Relaxed structures: I41/a BaWO4(101) on I-42d CuBS2(101)

2 cells of BaWO4(101) on 3 of CuBS2(101), with [010] along [11-1]; the film is strained by +3.4% and −3.7% in the plane and +0.5% along its normal. The learned potential PET-MAD placed the film on the substrate, for up to three pairs of terminations. DFT then relaxed up to 6 Å on each side of the interface, with the rest of the substrate held and the rest of the film rigid, and the same atoms of each slab alone.

The interface (30 B, 16 Ba, 30 Cu, 64 O, 60 S and 16 W atoms), relaxed in r2SCAN+rVV10:
216
Lattice="-2.4872 5.1469 0 -12.4358 -5.1469 0 0 0 56" pbc="T T F"
S -11.225 -2 7.23
S -6.25 -2 7.23
S -3.763 3.147 7.23
S -11.457 1.064 7.859
S -6.483 1.064 7.859
S -1.509 1.064 7.859
B -12.168 -0.644 8.047
B -7.193 -0.644 8.047
B -2.219 -0.644 8.047
B -9.972 -2.586 8.535
B -7.485 2.561 8.535
B -2.511 2.561 8.535
S -13.757 -0.995 8.877
S -8.783 -0.995 8.877
S -3.808 -0.995 8.877
Cu -12.499 -4.419 9.605
Cu -10.011 0.728 9.605
Cu -5.037 0.728 9.605
S -10.921 -2.906 10.193
S -8.433 2.241 10.193
S -3.459 2.241 10.193
Cu -12.429 -1.292 10.687
Cu -7.454 -1.292 10.687
Cu -4.967 3.855 10.687
S -11.195 0.425 11.5
S -6.221 0.425 11.5
S -1.247 0.425 11.5
B -9.952 -3.274 11.819
B -7.465 1.873 11.819
B -2.49 1.873 11.819
S -13.942 -1.679 12.354
S -8.968 -1.679 12.354
S -6.481 3.468 12.354
B -9.949 -0.092 12.899
B -4.974 -0.092 12.899
B -2.487 5.055 12.899
S -11.192 -3.779 13.213
S -8.705 1.368 13.213
S -3.731 1.368 13.213
Cu -12.436 -2.064 13.987
Cu -7.462 -2.064 13.987
Cu -4.974 3.083 13.987
S -10.929 -0.477 14.532
S -5.955 -0.477 14.532
S -3.468 4.67 14.532
Cu -9.949 -4.037 15.076
Cu -7.462 1.11 15.076
Cu -2.487 1.11 15.076
S -13.679 -2.323 15.851
S -8.705 -2.323 15.851
S -6.218 2.824 15.851
B -9.949 -0.863 16.165
B -4.974 -0.862 16.165
B -2.487 4.284 16.165
S -11.455 -4.422 16.709
S -8.968 0.725 16.709
S -3.994 0.725 16.709
B -12.436 -2.835 17.254
B -7.462 -2.835 17.254
B -4.974 2.312 17.254
S -11.192 -1.375 17.568
S -6.218 -1.375 17.568
S -3.731 3.772 17.568
Cu -12.436 0.339 18.342
Cu -7.462 0.339 18.342
Cu -2.487 0.339 18.342
S -8.442 -3.22 18.887
S -5.955 1.927 18.887
S -0.981 1.927 18.887
Cu -9.949 -1.633 19.431
Cu -4.974 -1.633 19.431
Cu -2.487 3.514 19.431
S -13.679 0.081 20.206
S -8.705 0.081 20.206
S -3.731 0.081 20.206
B -12.436 -3.606 20.52
B -9.949 1.541 20.52
B -4.974 1.541 20.52
S -11.455 -2.018 21.064
S -6.481 -2.018 21.064
S -3.994 3.128 21.064
B -12.436 -0.431 21.609
B -7.462 -0.431 21.609
B -2.487 -0.431 21.609
S -11.192 1.029 21.923
S -6.218 1.029 21.923
S -1.244 1.029 21.923
Cu -9.949 -2.404 22.697
Cu -7.462 2.743 22.697
Cu -2.487 2.743 22.697
S -13.425 -0.821 23.226
S -8.442 -0.801 23.249
S -3.485 -0.819 23.257
Cu -12.466 -4.411 23.798
Cu -9.953 0.776 23.789
Cu -5.047 0.739 23.859
S -11.2 -2.676 24.491
S -8.721 2.509 24.528
S -3.742 2.464 24.553
B -12.414 -1.217 24.827
B -7.478 -1.212 24.905
B -5 3.887 24.894
S -1.553 0.349 25.407
S -11.469 0.377 25.389
S -6.541 0.378 25.54
B -9.974 -3.148 25.895
B -2.54 1.947 25.985
B -7.624 1.998 26.03
S -13.627 -1.765 26.24
S -8.727 -1.734 26.285
S -6.256 3.404 26.329
Cu -12.164 -4.987 26.526
Cu -9.82 0.187 26.802
Cu -4.757 0.209 26.858
S -10.799 -3.571 27.578
S -3.145 1.58 27.721
S -8.519 1.777 27.653
Cu -12.257 -2.003 27.988
Cu -5.112 2.513 27.964
Cu -11.741 0.952 28.966
Ba -7.765 -0.762 29.36
Ba -3.072 4.582 29.589
O -12.683 -1.144 29.673
O -5.261 -1.014 29.8
O -5.104 2.98 29.919
O -9.891 -2.046 30.308
O -10.513 0.76 30.401
O -2.74 0.648 30.665
W -6.693 3.111 30.769
W -11.57 -2 30.851
O -7.309 1.439 30.915
O -12.076 -3.699 31.043
O -7.189 -1.973 31.775
O -2.215 3.248 31.761
W -10.307 1.534 32.026
W -2.74 1.572 32.158
O -4.116 -1.366 32.425
O -11.662 -1.222 32.448
O -9.359 -3.446 32.9
O -4.376 1.671 32.869
O -9.193 0.569 33.026
Ba -6.45 0.097 33.309
O -1.636 0.712 33.274
Ba -13.919 0.097 33.419
Ba -10.068 -1.445 34.654
Ba -5.093 3.702 34.654
O -7.339 -2.01 34.852
O -2.364 3.136 34.852
O -12.139 -3.021 35.169
O -7.164 2.126 35.169
O -12.4 -0.1 35.631
O -4.938 -0.1 35.631
W -8.758 2.232 35.954
W -1.297 2.232 35.954
O -9.333 0.563 36.231
O -1.872 0.563 36.231
O -9.262 -2.775 36.955
O -4.287 2.372 36.955
W -12.317 0.7 37.229
W -4.856 0.7 37.229
O -13.651 -2.115 37.552
O -6.19 -2.115 37.552
O -11.424 -4.344 38.016
O -6.45 0.803 38.016
O -11.249 -0.202 38.333
O -3.787 -0.202 38.333
Ba -8.523 -0.77 38.53
Ba -3.549 4.377 38.53
Ba -12.135 -2.3 39.8
Ba -7.161 2.846 39.8
O -9.406 -2.866 39.998
O -4.432 2.281 39.998
O -9.232 1.27 40.316
O -1.77 1.27 40.316
O -7.006 -0.956 40.778
O -2.032 4.191 40.778
W -10.826 1.376 41.101
W -3.365 1.376 41.101
O -11.401 -0.293 41.378
O -3.94 -0.293 41.378
O -11.329 -3.631 42.102
O -6.355 1.516 42.102
W -14.385 -0.156 42.376
W -6.923 -0.156 42.376
O -8.257 -2.97 42.698
O -3.283 2.177 42.698
O -8.517 -0.053 43.163
O -1.056 -0.053 43.163
O -13.316 -1.058 43.48
O -5.855 -1.058 43.48
Ba -10.591 -1.626 43.677
Ba -5.617 3.521 43.677
Ba -9.255 1.97 44.943
Ba -1.793 1.97 44.943
O -11.522 -3.694 45.173
O -6.548 1.453 45.173
O -11.293 0.383 45.485
O -3.831 0.383 45.485
O -9.053 -1.882 46.057
O -4.079 3.265 46.057
W -12.909 0.518 46.232
W -5.448 0.518 46.232
O -13.443 -1.174 46.481
O -5.982 -1.174 46.481
O -8.55 0.672 47.344
O -1.089 0.672 47.344
W -8.998 -1.044 47.647
W -4.024 4.103 47.647
O -10.446 -3.912 47.843
O -5.472 1.235 47.843
O -10.578 -1.014 48.448
O -3.117 -1.014 48.448
Ba -12.676 -2.424 48.646
Ba -7.702 2.723 48.646
O -7.79 -1.735 48.745
O -2.816 3.412 48.745

The strained slab of I41/a BaWO4(101) alone (16 Ba, 64 O and 16 W atoms), relaxed in r2SCAN+rVV10:
96
Lattice="-2.4872 5.1469 0 -12.4358 -5.1469 0 0 0 33.6" pbc="T T F"
O -12.883 -1.32 7.264
O -5.422 -1.324 7.263
Ba -8.002 -0.639 7.381
Ba -3.028 4.51 7.382
O -10.107 -2.046 7.575
O -5.133 3.102 7.575
O -10.228 0.858 8.133
O -2.767 0.859 8.133
W -11.687 -2.018 8.372
W -6.713 3.127 8.372
O -12.137 -3.731 8.676
O -7.16 1.413 8.675
O -7.195 -1.891 9.51
O -2.22 3.258 9.51
W -10.235 1.568 9.748
W -2.773 1.569 9.748
O -11.618 -1.171 9.953
O -4.159 -1.173 9.952
O -9.372 -3.433 10.478
O -4.397 1.714 10.478
O -9.138 0.621 10.8
O -1.677 0.621 10.8
Ba -13.887 0.126 11.031
Ba -6.425 0.125 11.031
Ba -10.069 -1.437 12.288
Ba -5.095 3.71 12.288
O -7.34 -2.003 12.486
O -2.366 3.144 12.486
O -12.14 -3.013 12.804
O -7.166 2.134 12.804
O -12.402 -0.092 13.266
O -4.94 -0.092 13.266
W -8.76 2.239 13.589
W -1.299 2.239 13.589
O -9.335 0.57 13.866
O -1.874 0.57 13.866
O -9.263 -2.768 14.589
O -4.289 2.379 14.589
W -12.319 0.707 14.864
W -4.857 0.707 14.864
O -13.653 -2.107 15.186
O -6.191 -2.107 15.186
O -11.426 -4.336 15.651
O -6.451 0.811 15.651
O -11.25 -0.195 15.968
O -3.789 -0.195 15.968
Ba -8.525 -0.763 16.164
Ba -3.551 4.384 16.164
Ba -12.137 -2.293 17.435
Ba -7.163 2.854 17.435
O -9.408 -2.859 17.633
O -4.434 2.288 17.633
O -9.234 1.278 17.951
O -1.772 1.278 17.951
O -7.008 -0.948 18.413
O -2.033 4.199 18.413
W -10.828 1.384 18.736
W -3.366 1.384 18.736
O -11.403 -0.286 19.012
O -3.941 -0.286 19.012
O -11.331 -3.624 19.736
O -6.357 1.523 19.736
W -14.386 -0.149 20.011
W -6.925 -0.149 20.011
O -8.259 -2.963 20.333
O -3.285 2.184 20.333
O -8.519 -0.045 20.798
O -1.057 -0.045 20.798
O -13.318 -1.051 21.115
O -5.856 -1.05 21.115
Ba -10.593 -1.619 21.311
Ba -5.618 3.528 21.311
Ba -9.256 1.977 22.578
Ba -1.795 1.977 22.578
O -11.524 -3.686 22.808
O -6.55 1.461 22.808
O -11.294 0.391 23.119
O -3.833 0.391 23.119
O -9.055 -1.875 23.691
O -4.081 3.272 23.691
W -12.911 0.525 23.867
W -5.45 0.525 23.867
O -13.445 -1.167 24.116
O -5.984 -1.167 24.116
O -8.552 0.679 24.978
O -1.09 0.679 24.978
W -9 -1.036 25.282
W -4.026 4.111 25.282
O -10.448 -3.904 25.477
O -5.474 1.243 25.477
O -10.58 -1.007 26.082
O -3.118 -1.007 26.082
Ba -12.678 -2.417 26.281
Ba -7.704 2.73 26.281
O -7.792 -1.727 26.38
O -2.818 3.42 26.38

The interface (30 B, 16 Ba, 30 Cu, 64 O, 60 S and 16 W atoms), relaxed in r2SCAN+rVV10:
216
Lattice="-2.4872 5.1469 0 -12.4358 -5.1469 0 0 0 56" pbc="T T F"
S -13.084 -0.059 6.988
S -8.109 -0.059 6.988
S -3.135 -0.059 6.988
Cu -9.862 -1.193 7.139
Cu -4.887 -1.193 7.139
Cu -2.4 3.954 7.139
Cu -12.195 -3.938 7.96
Cu -9.708 1.209 7.96
Cu -4.734 1.209 7.96
S -11.245 -2.009 8.509
S -6.271 -2.009 8.509
S -3.783 3.138 8.509
B -12.481 -0.499 8.754
B -7.507 -0.499 8.754
B -2.533 -0.499 8.754
S -11.454 1.075 9.325
S -6.479 1.075 9.325
S -1.505 1.075 9.325
B -9.939 -2.486 9.886
B -7.451 2.661 9.886
B -2.477 2.661 9.886
S -13.689 -1.021 10.197
S -8.715 -1.021 10.197
S -3.74 -1.021 10.197
Cu -12.448 -4.452 10.968
Cu -9.961 0.695 10.968
Cu -4.987 0.695 10.968
S -10.921 -2.882 11.512
S -8.434 2.265 11.512
S -3.46 2.265 11.512
Cu -12.436 -1.294 12.056
Cu -7.462 -1.294 12.056
Cu -4.974 3.853 12.056
S -11.192 0.421 12.83
S -6.218 0.42 12.83
S -1.244 0.42 12.83
B -9.949 -3.266 13.145
B -7.462 1.881 13.145
B -2.487 1.881 13.145
S -13.942 -1.679 13.689
S -8.968 -1.679 13.689
S -6.481 3.468 13.689
B -9.949 -0.092 14.233
B -4.974 -0.092 14.233
B -2.487 5.055 14.233
S -11.192 -3.779 14.547
S -8.705 1.368 14.547
S -3.731 1.368 14.547
Cu -12.436 -2.064 15.322
Cu -7.462 -2.064 15.322
Cu -4.974 3.083 15.322
S -10.929 -0.477 15.866
S -5.955 -0.477 15.866
S -3.468 4.67 15.866
Cu -9.949 -4.037 16.411
Cu -7.462 1.11 16.411
Cu -2.487 1.11 16.411
S -13.679 -2.323 17.185
S -8.705 -2.323 17.185
S -6.218 2.824 17.185
B -9.949 -0.863 17.5
B -4.974 -0.862 17.5
B -2.487 4.284 17.5
S -11.455 -4.422 18.044
S -8.968 0.725 18.044
S -3.994 0.725 18.044
B -12.436 -2.835 18.588
B -7.462 -2.835 18.588
B -4.974 2.312 18.588
S -11.192 -1.375 18.902
S -6.218 -1.375 18.902
S -3.731 3.772 18.902
Cu -12.436 0.339 19.677
Cu -7.462 0.339 19.677
Cu -2.487 0.339 19.677
S -8.442 -3.22 20.221
S -5.955 1.927 20.221
S -0.981 1.927 20.221
Cu -9.949 -1.633 20.766
Cu -4.974 -1.633 20.766
Cu -2.487 3.514 20.766
S -13.679 0.081 21.54
S -8.705 0.081 21.54
S -3.731 0.081 21.54
B -12.436 -3.606 21.855
B -9.949 1.541 21.855
B -4.974 1.541 21.855
S -11.455 -2.018 22.399
S -6.481 -2.018 22.399
S -3.994 3.128 22.399
B -12.437 -0.426 22.935
B -7.472 -0.43 22.95
B -2.502 -0.424 22.939
S -11.192 1.028 23.263
S -6.229 1.023 23.266
S -1.249 1.025 23.26
Cu -9.966 -2.411 24.069
Cu -7.483 2.731 24.065
Cu -2.509 2.729 24.089
S -13.403 -0.817 24.548
S -3.499 -0.786 24.542
S -8.437 -0.813 24.586
Cu -12.441 -4.419 25.122
Cu -9.973 0.731 25.144
Cu -5.077 0.726 25.185
S -3.854 2.458 25.849
S -11.248 -2.705 25.897
S -8.758 2.453 25.895
B -12.462 -1.14 26.219
B -5.025 4.046 26.177
B -7.472 -1.119 26.251
B -2.238 2.151 26.619
B -9.706 -3.075 26.801
S -11.446 0.367 26.827
S -1.521 0.421 26.789
B -7.198 2.085 26.787
S -6.478 0.38 26.949
S -13.758 -1.663 27.484
S -6.235 3.479 27.521
S -8.678 -1.77 27.596
O -10.099 -3.755 29.644
Ba -9.957 0.675 29.834
O -5.01 1.159 29.826
O -7.76 1.987 29.891
Ba -2.438 0.5 29.988
O -12.855 -3.13 30.203
O -7.699 -0.846 30.611
O -2.7 4.192 30.646
W -6.259 1.885 30.846
W -11.224 -3.103 30.868
O -10.822 -1.374 31.151
O -5.785 3.568 31.226
O -8.329 -3.22 31.968
O -3.293 1.831 32.076
W -7.713 -1.558 32.225
W -2.726 3.516 32.274
O -11.219 -3.969 32.438
O -6.426 1.027 32.417
O -6.091 -1.793 32.946
O -13.547 -1.738 33.03
O -8.809 -0.627 33.295
O -3.834 4.516 33.27
Ba -4.075 -0.191 33.539
Ba -11.511 -0.132 33.522
Ba -12.85 -3.742 34.79
Ba -7.876 1.405 34.79
O -8.117 -3.176 34.988
O -3.143 1.971 34.988
O -10.779 -2.166 35.306
O -5.805 2.981 35.306
O -13.005 0.06 35.768
O -5.543 0.06 35.768
W -9.185 -2.272 36.091
W -4.21 2.875 36.091
O -8.61 -0.602 36.367
O -3.635 4.545 36.367
O -13.656 -2.411 37.091
O -6.194 -2.411 37.091
W -13.088 -0.739 37.366
W -5.626 -0.739 37.366
O -9.267 -3.072 37.688
O -4.292 2.075 37.688
O -11.494 -0.843 38.153
O -4.032 -0.843 38.153
O -14.156 0.162 38.47
O -6.695 0.162 38.47
Ba -9.42 0.731 38.666
Ba -1.958 0.731 38.666
Ba -10.782 -2.886 39.937
Ba -5.808 2.261 39.937
O -13.511 -2.32 40.135
O -6.05 -2.32 40.135
O -8.711 -1.31 40.453
O -3.737 3.837 40.453
O -10.937 0.916 40.915
O -3.476 0.916 40.915
W -7.117 -1.416 41.238
W -2.143 3.731 41.238
O -14.004 0.254 41.514
O -6.542 0.253 41.514
O -11.588 -1.556 42.238
O -4.127 -1.556 42.238
W -11.02 0.117 42.513
W -3.558 0.116 42.513
O -7.199 -2.216 42.835
O -2.224 2.931 42.835
O -9.426 0.013 43.3
O -1.964 0.013 43.3
O -12.088 1.018 43.617
O -4.627 1.018 43.617
Ba -12.327 -3.561 43.813
Ba -7.352 1.586 43.813
Ba -8.688 -2.009 45.08
Ba -3.714 3.138 45.08
O -11.395 -1.493 45.31
O -3.934 -1.493 45.31
O -14.112 -0.423 45.621
O -6.651 -0.423 45.621
O -8.89 1.842 46.193
O -1.429 1.842 46.193
W -12.495 -0.557 46.369
W -5.034 -0.557 46.369
O -11.961 1.134 46.618
O -4.5 1.134 46.618
O -9.393 -0.712 47.48
O -1.932 -0.712 47.48
W -8.945 1.004 47.783
W -1.483 1.004 47.783
O -12.471 -1.275 47.98
O -5.01 -1.275 47.98
O -12.339 -4.173 48.584
O -7.365 0.974 48.584
Ba -10.241 -2.763 48.783
Ba -5.267 2.384 48.783
O -10.153 1.695 48.882
O -2.691 1.695 48.882
